Relaxed structures from a DFT study of the aqueous cleavage of the Si-N bond of Si(NH2)2F-N(SiH3)2 (a cluster model of silicon nitride) by water (helped by H3PO4); 3 further explicit waters

They can include metastable forms and fragments. Learned potentials proposed many of the starting structures.

The reactants' complex (1 F, 21 H, 3 N, 8 O, 1 P and 3 Si atoms, singlet), relaxed in B3LYP-D4 in a continuum of water:
37
pbc="F F F"
N -2.241 0.338 0.291
Si -1.325 0.677 -1.24
N -0.787 -0.757 -1.963
F -2.579 1.099 -2.18
N -0.363 2.062 -1.066
Si 0.334 2.681 0.426
Si -0.019 3.012 -2.511
O 4.109 -0.063 1.633
O 0.648 -0.216 0.412
P 0.585 -1.128 1.729
O 0.763 -2.622 1.207
O 1.727 -0.834 2.652
O -0.819 -0.908 2.251
O -1.237 -3.212 -0.421
O -2.849 -2.667 1.765
O 2.94 -0.136 -0.81
H -2.69 1.181 0.674
H -3.004 -0.328 0.105
H -2.871 -3.409 2.387
H -1.136 -0.956 -2.901
H 1.769 2.357 0.564
H -0.439 2.205 1.591
H 0.217 4.161 0.34
H -0.959 4.15 -2.647
H -0.138 2.126 -3.692
H 1.363 3.535 -2.396
H -1.242 -2.395 -0.969
H 4.286 0.841 1.934
H -1.675 -0.097 1.08
H 0.193 -1.018 -1.879
H 3.251 -0.319 2.065
H -1.944 -3.078 0.254
H -2.109 -2.088 2.073
H 3.504 -0.099 0.008
H 0.034 -2.905 0.568
H 1.528 -0.222 -0.089
H 3.175 -0.969 -1.247

The products' complex (1 F, 21 H, 3 N, 8 O, 1 P and 3 Si atoms, singlet), relaxed in B3LYP-D4 in a continuum of water:
37
pbc="F F F"
N -2.257 -2.858 0.945
Si -0.462 -2.414 0.338
N 1.32 -2.125 -0.278
F -0.047 -3.951 0.719
N -0.592 1.861 0.388
Si -2.252 1.379 0.653
Si 0.095 3.401 0.848
O -0.401 -1.267 1.496
O -0.132 -0.595 -3.277
P 0.803 0.654 -2.892
O 1.431 1.137 -4.156
O -0.204 1.795 -2.382
O 1.689 0.239 -1.738
O 1.76 0.072 2.243
O -0.998 -2.133 -1.212
O 3.134 1.253 0.234
H -2.918 -2.078 0.859
H -2.247 -3.114 1.939
H 2.002 -2.146 0.488
H 1.613 -2.852 -0.938
H -2.542 1.019 2.063
H -3.095 2.54 0.279
H -2.579 0.225 -0.215
H 1.26 3.703 -0.016
H -0.957 4.427 0.659
H 0.544 3.417 2.264
H 0.066 1.09 0.546
H 0.438 -0.777 1.724
H -2.672 -3.654 0.447
H 1.442 -1.214 -0.777
H -0.369 1.791 -1.397
H 2.263 0.557 1.536
H 1.474 0.756 2.867
H -1.944 -2.201 -1.41
H -0.422 -1.138 -2.501
H 2.6 0.981 -0.56
H 3.156 2.221 0.214

An intermediate (1 F, 21 H, 3 N, 8 O, 1 P and 3 Si atoms, singlet), relaxed in B3LYP-D4 in a continuum of water:
37
pbc="F F F"
N 1.002 2 0.295
Si -0.635 1.027 -0.155
N 0.325 0.421 -1.775
F -1.076 2.421 -1.049
N -2.136 0.139 -0.661
Si -3.228 0.912 -1.753
Si -2.442 -1.44 -0.027
O -1.272 1.654 1.348
O 0.011 -0.456 0.613
P 1.153 -1.102 1.419
O 1.293 -2.592 0.944
O 0.663 -1.3 2.897
O 2.429 -0.321 1.314
O 2.173 -2.726 -1.502
O 3.235 -0.227 -1.288
O -0.383 0.898 3.73
H 0.79 2.723 0.987
H 1.733 1.394 0.699
H -0.016 -0.506 -2.04
H 0.143 1.038 -2.571
H -3.855 2.146 -1.207
H -4.342 -0.023 -2.067
H -2.601 1.269 -3.055
H -2.422 -1.501 1.457
H -3.812 -1.853 -0.441
H -1.524 -2.49 -0.542
H 2.666 -1.869 -1.553
H -0.708 1.244 2.846
H 1.414 2.481 -0.509
H 1.348 0.334 -1.69
H -2.227 1.51 1.405
H 2.838 -3.419 -1.636
H 4.158 0.016 -1.455
H 3.109 -0.198 -0.308
H 1.643 -2.696 -0.007
H 0.281 1.535 4.033
H 0.273 -0.444 3.303

An intermediate (1 F, 21 H, 3 N, 8 O, 1 P and 3 Si atoms, singlet), relaxed in B3LYP-D4 in a continuum of water:
37
pbc="F F F"
N -0.781 1.448 -1.045
Si -1.17 0.031 -0.139
N -1.414 0.154 1.716
F -2.85 0.368 -0.292
N -1.368 -1.564 -0.809
Si -0.044 -2.705 -0.774
Si -2.896 -1.973 -1.553
O 0.073 0.419 -3.535
O 0.558 -0.311 0.187
P 1.908 0.196 0.741
O 2.253 -0.383 2.07
O 3.013 -0.147 -0.307
O 1.848 1.78 0.753
O 2.669 0.305 -2.8
O 1.497 0.914 4.339
O 0.12 2.462 2.625
H -1.518 2.129 -1.213
H -0.322 0.767 -2.69
H -0.938 -0.603 2.221
H -1.011 1.04 2.086
H 0.44 -2.996 0.596
H -0.569 -3.986 -1.316
H 1.102 -2.32 -1.631
H -4.003 -2.128 -0.578
H -2.73 -3.281 -2.235
H -3.3 -0.995 -2.592
H 2.828 0.06 -1.297
H -0.301 -0.469 -3.641
H 0.112 1.91 -0.893
H -2.401 0.135 1.988
H 1.716 0.335 -3.092
H 3.041 1.165 -3.051
H 1.791 0.376 3.561
H -0.081 3.373 2.885
H 0.956 0.314 4.875
H 1.212 2.155 1.439
H 0.56 2.024 3.403

An intermediate (1 F, 21 H, 3 N, 8 O, 1 P and 3 Si atoms, singlet), relaxed in B3LYP-D4 in a continuum of water:
37
pbc="F F F"
N -0.095 0.948 -1.936
Si -0.703 -0.227 -0.552
N -1.479 -1.032 1.038
F -2.11 0.617 -0.615
N -0.592 -1.695 -1.456
Si 0.712 -2.809 -1.114
Si -1.745 -2.136 -2.69
O 2.787 0.552 -2.308
O 0.675 0.049 0.322
P 1.592 1.108 1.092
O 2.083 0.297 2.364
O 2.796 1.417 0.257
O 0.707 2.265 1.495
O 0.165 -0.326 4.066
O -0.238 3.612 -0.682
O -1.507 1.382 2.764
H 0.881 0.74 -2.217
H -0.111 1.938 -1.621
H -0.863 -1.722 1.477
H -1.667 -0.305 1.747
H 2.02 -2.296 -1.588
H 0.809 -3.073 0.342
H 0.402 -4.074 -1.824
H -2.679 -3.189 -2.216
H -1.039 -2.647 -3.89
H -2.523 -0.928 -3.051
H 0.376 -0.055 4.972
H 2.99 -0.395 -2.297
H -0.676 0.911 -2.779
H -2.368 -1.502 0.843
H 2.854 0.837 -1.36
H -0.539 0.298 3.76
H 0.434 4.243 -0.979
H 0.126 3.222 0.151
H 1.364 0.059 3.03
H -0.755 1.851 2.316
H -2.082 2.067 3.136

An intermediate (1 F, 21 H, 3 N, 8 O, 1 P and 3 Si atoms, singlet), relaxed in B3LYP-D4 in a continuum of water:
37
pbc="F F F"
N 1.171 1.997 0.136
Si -0.459 0.977 -0.2
N 0.384 0.323 -1.817
F -0.987 2.378 -1.003
N -2.007 0.125 -0.546
Si -3.248 0.953 -1.423
Si -2.209 -1.503 0.009
O -1.087 1.773 1.398
O 0.143 -0.348 0.72
P 1.339 -0.977 1.534
O 1.418 -2.481 1.013
O 0.971 -1.049 2.991
O 2.613 -0.231 1.196
O 2.032 -2.696 -1.566
O 3.261 -0.277 -1.405
O -1.193 0.366 3.514
H 0.993 2.745 0.811
H 1.92 1.401 0.528
H 0.05 -0.622 -2.023
H 0.135 0.899 -2.626
H -3.736 2.176 -0.73
H -4.42 0.051 -1.569
H -2.837 1.347 -2.797
H -2.192 -1.661 1.484
H -3.544 -1.98 -0.446
H -1.214 -2.441 -0.572
H 2.591 -1.885 -1.653
H -1.168 1.203 2.257
H 1.54 2.45 -0.704
H 1.414 0.259 -1.794
H -1.89 2.311 1.311
H 2.627 -3.44 -1.742
H 4.179 -0.042 -1.603
H 3.159 -0.239 -0.416
H 1.648 -2.583 0.041
H -1.023 0.918 4.293
H -0.372 -0.199 3.397

An intermediate (1 F, 21 H, 3 N, 8 O, 1 P and 3 Si atoms, singlet), relaxed in B3LYP-D4 in a continuum of water:
37
pbc="F F F"
N 0.682 -2.211 0.211
Si 1.026 -0.313 0.253
N 1.172 1.59 -0.114
F 1.543 -0.505 -1.298
N 2.325 -0.372 1.404
Si 1.925 -0.12 3.083
Si 3.953 -0.677 0.862
O -1.353 -2.42 -1.893
O -1.839 2.119 0.712
P -2.273 2.224 -0.728
O -1.174 2.109 -1.751
O -2.999 3.625 -1.016
O -3.442 1.178 -1.022
O -2.9 -1.178 0.109
O -0.485 -0.121 0.88
O -0.936 -0.083 -3.331
H 0.313 -2.561 1.1
H 1.517 -2.764 -0.005
H 2.087 1.831 -0.507
H 1.049 2.171 0.721
H 3.178 -0.11 3.872
H 1.221 1.175 3.264
H 1.038 -1.196 3.595
H 4.02 -1.958 0.111
H 4.849 -0.75 2.037
H 4.422 0.401 -0.047
H -1.053 0.718 -2.759
H -1.198 -1.601 -2.423
H -0.022 -2.425 -0.523
H 0.452 1.895 -0.797
H -3.708 3.841 -0.386
H -3.475 -1.494 0.822
H -2.05 -2.156 -1.26
H -0.926 0.779 0.915
H -2.041 -0.939 0.532
H -3.301 0.284 -0.591
H -1.597 0.013 -4.032

An intermediate (1 F, 21 H, 3 N, 8 O, 1 P and 3 Si atoms, singlet), relaxed in B3LYP-D4 in a continuum of water:
37
pbc="F F F"
N 0.288 -2.366 0.431
Si 0.851 -0.564 -0.029
N 1.317 1.19 -0.709
F 1.927 -1.218 -1.164
N 2.095 -0.512 1.271
Si 1.633 0.147 2.803
Si 3.689 -1.108 0.96
O -0.418 -0.744 -1.485
O -1.888 2.13 0.083
P -2.799 1.657 -1.136
O -2.355 2.288 -2.422
O -4.232 2.303 -0.806
O -2.879 0.143 -1.113
O -2.728 -1.25 1.221
O -0.396 0.148 0.92
O -0.118 1.081 -3.37
H 0.131 -2.472 1.438
H 1.012 -3.046 0.179
H 0.942 1.406 -1.642
H 2.334 1.286 -0.777
H 2.811 0.076 3.711
H 1.235 1.578 2.745
H 0.543 -0.611 3.472
H 4.395 -0.345 -0.105
H 3.706 -2.543 0.569
H 4.508 -0.986 2.194
H -0.96 1.561 -3.145
H -0.216 -0.223 -2.315
H -0.571 -2.67 -0.037
H 0.996 1.934 -0.082
H -4.634 1.976 0.017
H -3.33 -0.913 1.901
H -1.373 -0.493 -1.283
H -1.283 1.401 0.437
H -1.151 -0.424 1.194
H -2.952 -0.745 0.4
H -0.13 0.927 -4.326

An intermediate (1 F, 21 H, 3 N, 8 O, 1 P and 3 Si atoms, singlet), relaxed in B3LYP-D4 in a continuum of water:
37
pbc="F F F"
N 1.053 -2.168 -0.179
Si 1.055 -0.211 -0.395
N 1.098 1.727 -0.703
F 2.359 -0.381 -1.507
N 2.238 -0.037 0.988
Si 1.597 0.038 2.589
Si 3.93 -0.001 0.664
O -0.054 -0.406 -1.785
O -3.771 1.455 -0.534
P -3.42 0.799 -1.924
O -4.359 1.242 -2.981
O -3.533 -0.77 -1.743
O -1.93 1.143 -2.234
O -2.364 -1.874 0.369
O -0.303 -0.025 0.653
O -1.808 2.104 0.995
H 0.875 -2.447 0.79
H 1.959 -2.57 -0.437
H 1.993 2.024 -1.1
H 0.979 2.247 0.17
H 2.741 0.081 3.544
H 0.786 1.251 2.877
H 0.797 -1.156 2.975
H 4.33 1.104 -0.25
H 4.463 -1.267 0.088
H 4.671 0.221 1.935
H -2.991 1.704 0.082
H 0.403 -0.565 -2.623
H 0.347 -2.631 -0.759
H 0.369 2.054 -1.343
H -3.088 -1.17 -0.938
H -2.054 -2.777 0.186
H -1.153 0.446 -2.015
H -1.184 1.324 0.918
H -1.013 -0.693 0.562
H -2.95 -1.956 1.139
H -2.069 2.142 1.927

An intermediate (1 F, 21 H, 3 N, 8 O, 1 P and 3 Si atoms, singlet), relaxed in B3LYP-D4 in a continuum of water:
37
pbc="F F F"
N -0.906 -0.097 1.212
Si 1.023 0.095 1.094
N 0.855 1.522 2.416
F 1.142 -1 2.394
N 1.04 -1.462 -0.151
Si 2.421 -1.399 -1.316
Si 0.877 -3.074 0.65
O 2.719 0.283 0.963
O -0.635 0.88 -2.456
P -1.858 -0.142 -2.33
O -3.145 0.581 -2.065
O -1.979 -0.711 -3.828
O -1.473 -1.239 -1.366
O -0.95 3.358 0.462
O 0.742 1.205 -0.216
O -3.298 1.853 0.339
H -1.186 -0.639 2.033
H -1.306 -0.57 0.381
H 0.259 2.298 2.099
H 0.476 1.198 3.312
H 2.028 -2.297 -2.43
H 3.619 -1.951 -0.654
H 2.626 -0.042 -1.843
H -0.369 -3.092 1.438
H 0.781 -4.066 -0.447
H 2.081 -3.354 1.451
H 0.175 -1.379 -0.741
H 3.233 -0.218 1.611
H -1.405 0.797 1.265
H 1.775 1.924 2.619
H -1.211 -1.235 -4.112
H -1.828 2.915 0.422
H -0.342 2.683 0.097
H 1.56 1.624 -0.524
H -0.124 1.003 -1.601
H -3.286 1.399 -0.543
H -4.13 2.347 0.362

An intermediate (1 F, 21 H, 3 N, 8 O, 1 P and 3 Si atoms, singlet), relaxed in B3LYP-D4 in a continuum of water:
37
pbc="F F F"
N 0.402 2.309 0.62
Si -0.457 0.777 -0.178
N 0.963 0.739 -1.508
F -1.305 1.826 -1.212
N -1.288 -0.775 -1.099
Si -2.081 -0.413 -2.683
Si -2.36 -1.713 0.028
O -1.727 0.79 0.993
O 0.428 -0.343 0.765
P 1.722 -0.629 1.604
O 2.485 -1.764 0.974
O 1.143 -1.149 3.003
O 2.482 0.666 1.811
O 1.22 -2.213 -1.415
O 3.543 1.722 -0.437
O -1.024 0.298 3.558
H 0.736 3.005 -0.054
H -0.242 2.797 1.248
H 0.723 1.241 -2.368
H 1.856 1.148 -1.172
H -3.304 0.37 -2.436
H -2.437 -1.72 -3.281
H -1.115 0.284 -3.553
H -1.721 -1.96 1.326
H -3.664 -1.032 0.119
H -2.559 -3.013 -0.662
H 1.585 -2.956 -1.916
H -1.35 0.483 2.637
H 1.215 2.009 1.187
H 1.205 -0.228 -1.771
H -2.458 1.394 0.801
H -0.495 -1.422 -1.298
H 3.273 1.309 0.424
H 4.261 1.166 -0.772
H 1.731 -2.165 -0.565
H 0.342 -0.622 3.299
H -1.728 -0.216 3.982

An intermediate (1 F, 21 H, 3 N, 8 O, 1 P and 3 Si atoms, singlet), relaxed in B3LYP-D4 in a continuum of water:
37
pbc="F F F"
N 0.548 -1.879 -0.418
Si 1.442 -0.312 0.059
N 1.339 1.085 -0.953
F 2.784 -0.893 -0.819
N 2.229 -0.449 1.6
Si 1.668 0.483 2.967
Si 3.648 -1.457 1.747
O -1.613 -1.508 -2.158
O -1.679 2.014 0.036
P -2.861 1.547 -0.782
O -2.623 1.892 -2.318
O -4.157 2.424 -0.443
O -3.268 0.108 -0.607
O -2.157 -1.303 1.417
O -0.144 0.213 0.875
O -0.373 0.777 -3.161
H 1.176 -2.55 -0.871
H -0.263 -1.725 -1.075
H 2.205 1.36 -1.412
H 0.845 1.912 -0.62
H 2.782 0.536 3.948
H 1.342 1.877 2.585
H 0.498 -0.119 3.653
H 4.876 -0.84 1.185
H 3.436 -2.776 1.104
H 3.885 -1.694 3.194
H -1.763 1.522 -2.683
H -1.207 -0.808 -2.712
H 0.149 -2.357 0.399
H 0.293 0.868 -2.422
H -4.005 3.385 -0.444
H -2.586 -1.113 2.266
H -2.27 -1.014 -1.614
H -0.727 0.989 0.505
H -0.831 -0.454 1.211
H -2.685 -0.812 0.734
H 0.067 1.074 -3.971

An intermediate (1 F, 21 H, 3 N, 8 O, 1 P and 3 Si atoms, singlet), relaxed in B3LYP-D4 in a continuum of water:
37
pbc="F F F"
N 1.322 -0.462 0.095
Si 1.204 1.094 0.929
N -0.002 1.689 -0.529
F 2.113 0.452 2.238
N 2.356 2.373 0.644
Si 4.034 2.03 1
Si 1.982 4.008 0.183
O -0.687 -4.412 -0.67
O -3.227 -2.188 0.709
P -2.083 -1.149 0.549
O -0.726 -1.922 0.734
O -2.294 -0.227 1.814
O -2.088 -0.365 -0.726
O -0.128 1.359 1.936
O -3.31 -3.795 -1.247
O -2.972 -1.68 -2.974
H 1.294 -0.446 -0.926
H 2.131 -1.016 0.377
H 0.478 1.798 -1.428
H -0.47 2.578 -0.329
H 4.392 2.223 2.427
H 4.394 0.655 0.584
H 4.849 2.985 0.203
H 2.933 4.932 0.846
H 2.073 4.221 -1.286
H 0.601 4.347 0.607
H -0.071 -4.346 -1.415
H -0.583 -3.569 -0.181
H -3.311 -2.871 -0.078
H 0.14 -1.343 0.468
H -1.564 0.451 1.905
H -0.768 1.009 -0.689
H 0.092 1.258 2.875
H -2.666 -1.126 -2.215
H -2.39 -4.149 -1.165
H -3.79 -1.261 -3.281
H -3.258 -3.136 -1.984
